Relaxed structures: R-3m Bi(0001) on I4/mcm Cr5B3(001)

5 cells of Bi(0001) on 3 of Cr5B3(001), with [10-10] along [110]; the film is strained by +1.4% and −2.5% in the plane and +1.0% along its normal. The learned potential PET-MAD placed the film on the substrate, for up to three pairs of terminations. DFT then relaxed up to 6 Å on each side of the interface, with the rest of the substrate held and the rest of the film rigid, and the same atoms of each slab alone.

The strained slab of R-3m Bi(0001) alone (Bi30), relaxed in r2SCAN+rVV10:
30
Lattice="5.4044 5.4044 0 -10.8087 5.4044 0 0 0 23.04" pbc="T T F"
Bi -5.112 3.53 6.573
Bi -0.789 4.611 6.573
Bi 3.535 5.692 6.573
Bi -8.355 6.773 6.573
Bi -4.031 7.854 6.573
Bi -0.045 2.113 8.199
Bi -7.611 4.275 8.199
Bi -3.287 5.356 8.199
Bi 1.036 6.437 8.199
Bi -6.53 8.598 8.199
Bi -2.522 2.885 10.701
Bi 1.801 3.966 10.701
Bi -10.088 5.047 10.701
Bi -5.765 6.128 10.701
Bi -1.441 7.209 10.701
Bi -5.019 3.63 12.315
Bi -0.695 4.711 12.315
Bi 3.628 5.792 12.315
Bi -8.261 6.873 12.315
Bi -3.938 7.954 12.315
Bi 0.076 2.24 14.872
Bi -7.49 4.402 14.872
Bi -3.166 5.483 14.872
Bi 1.157 6.564 14.872
Bi -6.409 8.726 14.872
Bi -2.42 2.985 16.487
Bi 1.903 4.066 16.487
Bi -9.986 5.146 16.487
Bi -5.663 6.227 16.487
Bi -1.339 7.308 16.487

The interface (B54Bi30Cr90), relaxed in r2SCAN+rVV10:
174
Lattice="5.4044 5.4044 0 -10.8087 5.4044 0 0 0 40.32" pbc="T T F"
B -2.702 2.704 7.247
B 2.702 2.704 7.247
B -2.702 8.108 7.247
Cr -0.98 1.786 7.961
Cr -4.43 3.618 7.96
Cr 0.975 3.618 7.96
Cr -7.19 4.428 7.96
Cr -1.786 4.428 7.96
Cr 3.619 4.428 7.96
Cr -9.023 6.38 7.96
Cr -3.619 6.38 7.96
Cr 1.785 6.38 7.96
Cr -6.384 7.19 7.961
Cr -0.98 7.19 7.961
Cr -4.43 9.023 7.96
Cr 0.001 0.001 9.276
B 0.626 2.072 9.327
B -6.03 3.333 9.326
B -0.626 3.333 9.326
B -8.737 4.778 9.328
B -3.332 4.778 9.328
B 2.072 4.778 9.328
Cr -5.404 5.405 9.276
Cr 0.001 5.405 9.276
B -7.476 6.028 9.329
B -2.072 6.028 9.329
B 3.332 6.028 9.329
B -4.779 7.477 9.327
B 0.626 7.477 9.327
B -6.03 8.737 9.326
Cr -2.702 2.703 9.408
Cr 2.702 2.703 9.408
Cr -2.702 8.107 9.408
Cr -0.921 1.77 10.797
Cr -4.484 3.635 10.797
Cr 0.921 3.635 10.797
Cr -7.173 4.483 10.798
Cr -1.768 4.483 10.798
Cr 3.636 4.483 10.798
Cr -9.039 6.326 10.797
Cr -3.635 6.326 10.797
Cr 1.77 6.326 10.797
Cr -6.326 7.175 10.797
Cr -0.921 7.175 10.797
Cr -4.484 9.04 10.797
B 0.001 0.001 11.823
B -2.701 2.702 11.808
B -5.404 5.405 11.823
B 0.001 5.405 11.823
B -8.105 8.106 11.808
B -2.701 8.106 11.808
Cr -1.776 0.926 12.828
Cr 0.926 1.776 12.828
Cr -6.331 3.629 12.828
Cr -0.926 3.629 12.828
Cr -3.629 4.478 12.828
Cr 1.776 4.478 12.828
Cr -7.18 6.331 12.828
Cr -1.776 6.331 12.828
Cr -4.478 7.18 12.828
Cr 0.926 7.18 12.828
Cr -6.331 9.033 12.828
Cr -3.629 9.882 12.828
Cr 0 0 14.267
B -0.638 2.064 14.267
Cr -2.702 2.702 14.267
Cr 2.702 2.702 14.267
B -4.766 3.34 14.267
B 0.638 3.34 14.267
B -7.469 4.766 14.267
B -2.064 4.766 14.267
B 3.34 4.766 14.267
Cr -5.404 5.404 14.267
Cr 0 5.404 14.267
B -8.744 6.042 14.267
B -3.34 6.042 14.267
B 2.064 6.042 14.267
B -6.042 7.469 14.267
B -0.638 7.469 14.267
Cr -2.702 8.106 14.267
B -4.766 8.744 14.267
Cr -1.776 0.926 15.706
Cr 0.926 1.776 15.706
Cr -6.331 3.629 15.706
Cr -0.926 3.629 15.706
Cr -3.629 4.478 15.706
Cr 1.776 4.478 15.706
Cr -7.18 6.331 15.706
Cr -1.776 6.331 15.706
Cr -4.478 7.18 15.706
Cr 0.926 7.18 15.706
Cr -6.331 9.033 15.706
Cr -3.629 9.882 15.706
B -2.697 2.7 16.733
B 2.702 2.703 16.735
B -10.806 5.403 16.718
B -5.406 5.405 16.727
B 0.003 5.407 16.714
B -2.703 8.11 16.732
Cr -0.911 1.773 17.748
Cr -4.476 3.627 17.74
Cr 0.923 3.626 17.739
Cr -7.188 4.492 17.745
Cr -1.77 4.495 17.734
Cr 3.633 4.492 17.748
Cr -3.621 6.32 17.739
Cr 1.785 6.315 17.735
Cr -6.329 7.181 17.746
Cr -0.919 7.186 17.736
Cr -4.489 9.027 17.75
Cr -9.036 6.319 17.753
Cr -2.696 2.691 19.125
Cr 2.699 2.712 19.15
Cr -2.703 8.11 19.147
B 0.63 2.065 19.225
B -6.022 3.334 19.216
B -0.613 3.333 19.214
B -8.749 4.782 19.23
B -3.323 4.782 19.221
B 2.087 4.798 19.229
Cr -5.407 5.406 19.152
Cr 0.014 5.404 19.173
B -7.493 6.028 19.241
B -2.063 6.029 19.206
B 3.342 6.029 19.235
B -4.784 7.476 19.228
B 0.629 7.476 19.201
B -6.029 8.733 19.223
Cr -5.403 10.805 19.198
Cr -0.971 1.78 20.603
Cr -4.419 3.639 20.59
Cr 0.995 3.647 20.556
Cr -7.178 4.41 20.582
Cr -1.748 4.424 20.574
Cr 3.663 4.425 20.626
Cr -9.066 6.369 20.649
Cr -3.643 6.38 20.578
Cr 1.751 6.404 20.604
Cr -6.38 7.148 20.589
Cr -0.957 7.16 20.577
Cr -4.444 9.053 20.623
B -2.678 2.748 21.319
B 2.691 2.702 21.357
B -2.7 8.089 21.365
Bi -5.42 5.35 22.463
Bi -1.993 5.902 22.813
Bi 0.634 2.45 22.939
Bi -8.675 4.785 22.917
Bi 3.3 5.94 22.919
Bi -6.042 8.528 22.938
Bi 0.648 7.606 22.952
Bi -2.152 3.342 25.082
Bi 2.385 3.852 25.246
Bi -3.91 5.854 25.189
Bi 0.019 4.62 27.346
Bi 4.278 5.753 27.396
Bi -7.575 6.877 27.406
Bi -4.308 3.544 27.495
Bi -3.212 7.957 27.515
Bi 0.752 2.183 29.091
Bi -6.815 4.345 29.091
Bi -2.491 5.425 29.091
Bi 1.832 6.506 29.091
Bi -5.734 8.668 29.091
Bi -1.72 2.955 31.649
Bi 2.604 4.035 31.649
Bi -9.286 5.116 31.649
Bi -4.962 6.197 31.649
Bi -0.639 7.278 31.649
Bi -4.216 3.699 33.263
Bi 0.107 4.78 33.263
Bi 4.431 5.861 33.263
Bi -7.459 6.942 33.263
Bi -3.135 8.023 33.263

The interface (B54Bi30Cr90), relaxed in r2SCAN+rVV10:
174
Lattice="5.4044 5.4044 0 -10.8087 5.4044 0 0 0 38.4" pbc="T T F"
Cr -1.774 0.932 6.681
Cr 0.933 1.769 6.68
Cr -6.336 3.633 6.68
Cr -0.932 3.633 6.68
Cr -3.636 4.48 6.679
Cr 1.768 4.48 6.679
Cr -7.179 6.336 6.681
Cr -1.774 6.336 6.681
Cr -4.472 7.173 6.68
Cr 0.933 7.173 6.68
Cr -6.336 9.037 6.68
Cr -3.636 9.884 6.679
Cr 0.002 0.001 7.955
B -0.628 2.074 8.033
Cr -2.7 2.704 7.955
Cr 2.704 2.704 7.955
B -4.775 3.33 8.033
B 0.629 3.33 8.033
B -7.477 4.777 8.034
B -2.073 4.777 8.034
B 3.332 4.777 8.034
Cr -5.403 5.405 7.955
Cr 0.002 5.405 7.955
B -8.734 6.034 8.037
B -3.329 6.034 8.037
B 2.075 6.034 8.037
B -6.032 7.479 8.033
B -0.628 7.479 8.033
Cr -2.7 8.109 7.955
B -4.775 8.734 8.033
Cr -1.772 0.93 9.5
Cr 0.93 1.774 9.499
Cr -6.333 3.632 9.499
Cr -0.929 3.632 9.499
Cr -3.631 4.475 9.499
Cr 1.774 4.475 9.499
Cr -7.176 6.335 9.5
Cr -1.772 6.335 9.5
Cr -4.475 7.178 9.499
Cr 0.93 7.178 9.499
Cr -6.333 9.036 9.499
Cr -3.63 9.88 9.499
B -2.701 2.703 10.514
B 2.703 2.703 10.514
B -10.807 5.404 10.513
B -5.403 5.404 10.513
B 0.002 5.404 10.513
B -2.701 8.107 10.514
Cr -0.926 1.776 11.524
Cr -4.478 3.629 11.524
Cr 0.926 3.629 11.524
Cr -7.18 4.478 11.524
Cr -1.776 4.478 11.524
Cr 3.629 4.478 11.524
Cr -9.033 6.331 11.524
Cr -3.629 6.331 11.524
Cr 1.776 6.331 11.524
Cr -6.331 7.18 11.524
Cr -0.926 7.18 11.524
Cr -4.478 9.033 11.524
Cr 0 0 12.963
B 0.638 2.064 12.963
Cr -2.702 2.702 12.963
Cr 2.702 2.702 12.963
B -6.042 3.34 12.963
B -0.638 3.34 12.963
B -8.744 4.766 12.963
B -3.34 4.766 12.963
B 2.064 4.766 12.963
Cr -5.404 5.404 12.963
Cr 0 5.404 12.963
B -7.469 6.042 12.963
B -2.064 6.042 12.963
B 3.34 6.042 12.963
B -4.766 7.469 12.963
B 0.638 7.469 12.963
Cr -2.702 8.106 12.963
B -6.042 8.744 12.963
Cr -0.926 1.776 14.402
Cr -4.478 3.629 14.402
Cr 0.926 3.629 14.402
Cr -7.18 4.478 14.402
Cr -1.776 4.478 14.402
Cr 3.629 4.478 14.402
Cr -9.033 6.331 14.402
Cr -3.629 6.331 14.402
Cr 1.776 6.331 14.402
Cr -6.331 7.18 14.402
Cr -0.926 7.18 14.402
Cr -4.478 9.033 14.402
B -0.001 0 15.417
B -2.702 2.701 15.417
B 2.702 2.703 15.416
B -5.403 5.404 15.416
B 0 5.404 15.416
B -2.701 8.105 15.415
Cr -1.786 0.917 16.447
Cr 0.921 1.778 16.441
Cr -6.326 3.625 16.441
Cr -0.917 3.618 16.44
Cr -3.619 4.488 16.445
Cr 1.785 4.487 16.446
Cr -7.188 6.322 16.438
Cr -1.784 6.319 16.447
Cr -4.481 7.184 16.439
Cr 0.916 7.189 16.439
Cr -6.326 9.03 16.439
Cr -3.621 9.89 16.441
Cr -2.701 2.7 17.803
Cr -5.406 5.41 17.802
Cr -0.001 5.405 17.805
Cr -8.101 8.106 17.801
Cr -2.705 8.105 17.806
Cr -5.405 10.804 17.809
B -0.619 2.071 17.926
B -4.787 3.335 17.922
B 0.631 3.318 17.922
B -7.484 4.777 17.928
B -2.077 4.776 17.927
B 3.325 4.779 17.933
B -8.731 6.029 17.928
B -3.325 6.029 17.932
B 2.076 6.031 17.927
B -6.024 7.485 17.921
B -0.631 7.488 17.924
B -4.78 8.731 17.92
Cr -1.719 0.977 19.324
Cr 0.987 1.716 19.341
Cr -6.396 3.682 19.342
Cr -0.955 3.655 19.296
Cr -3.688 4.422 19.319
Cr 1.71 4.426 19.318
Cr -7.115 6.383 19.291
Cr -1.713 6.379 19.323
Cr -4.43 7.145 19.326
Cr 0.96 7.162 19.294
Cr -6.373 9.072 19.324
Cr -3.691 9.83 19.303
B -2.707 2.705 20.013
B 2.706 2.708 19.995
B -5.397 5.407 20
B 0.005 5.401 20.015
B 5.391 5.406 20.009
B -2.699 8.093 20.004
Bi -2.219 4.956 21.714
Bi 2.245 5.896 21.711
Bi -5.311 8.194 21.775
Bi 1.153 1.754 22.064
Bi -6.358 3.857 22.06
Bi -8.932 4.579 23.518
Bi -1.428 2.523 23.554
Bi -0.195 6.679 23.555
Bi 3.049 3.502 23.681
Bi -4.603 5.74 23.68
Bi -3.852 3.2 25.864
Bi 0.505 4.244 25.87
Bi 4.818 5.393 25.929
Bi -7.043 6.459 25.876
Bi -2.704 7.518 25.928
Bi 1.255 1.789 27.552
Bi -6.311 3.951 27.552
Bi -1.988 5.032 27.552
Bi 2.336 6.113 27.552
Bi -5.23 8.275 27.552
Bi -1.216 2.561 30.11
Bi 3.107 3.642 30.11
Bi -8.783 4.723 30.11
Bi -4.459 5.804 30.11
Bi -0.135 6.885 30.11
Bi -3.713 3.306 31.724
Bi 0.611 4.386 31.724
Bi 4.934 5.467 31.724
Bi -6.956 6.548 31.724
Bi -2.632 7.629 31.724
